Relaxed crystal structures

ThGeSi (P-6m2), relaxed in r2SCAN:
{"group": "P-6m2", "cell": {"a": 4.257, "c": 4.129}, "sites": [["Th", "1a", 0, 0, 0], ["Si", "1d", "1/3", "2/3", 0.5], ["Ge", "1f", "2/3", "1/3", 0.5]]}

ThSiS (P4/nmm), relaxed in PBE:
{"group": "P4/nmm", "origin": 2, "cell": {"a": 3.898, "c": 8.681}, "sites": [["Th", "2c", 0.25, 0.25, 0.2797], ["Si", "2a", 0.75, 0.25, 0], ["S", "2c", 0.25, 0.25, 0.6285]]}

Th3Si5 (P-62m), relaxed in PBE:
{"group": "P-62m", "cell": {"a": 6.713, "c": 4.435}, "sites": [["Th", "3g", 0.6545, 0, 0.5], ["Si", "3f", 0.2729, 0, 0], ["Si", "2c", "1/3", "2/3", 0]]}

ThAlSi (P-6m2), relaxed in r2SCAN:
{"group": "P-6m2", "cell": {"a": 4.229, "c": 4.22}, "sites": [["Th", "1a", 0, 0, 0], ["Si", "1d", "1/3", "2/3", 0.5], ["Al", "1f", "2/3", "1/3", 0.5]]}

LaThSi2 (Amm2), relaxed in r2SCAN:
{"group": "Amm2", "cell": {"a": 4.022, "b": 4.499, "c": 11.082}, "sites": [["Th", "2a", 0, 0, 0.139], ["Si", "2a", 0, 0, 0.4334], ["La", "2b", 0.5, 0, 0.8596], ["Si", "2b", 0.5, 0, 0.5752]]}

Th2GeSi (Cm), relaxed in r2SCAN:
{"group": "Cm", "cell": {"a": 11.052, "b": 4.245, "c": 4.324, "beta": 93.95}, "sites": [["Th", "2a", 0.139, 0, 0.243], ["Th", "2a", 0.8649, 0, 0.7593], ["Si", "2a", 0.4141, 0, 0.2747], ["Ge", "2a", 0.5857, 0, 0.7262]]}
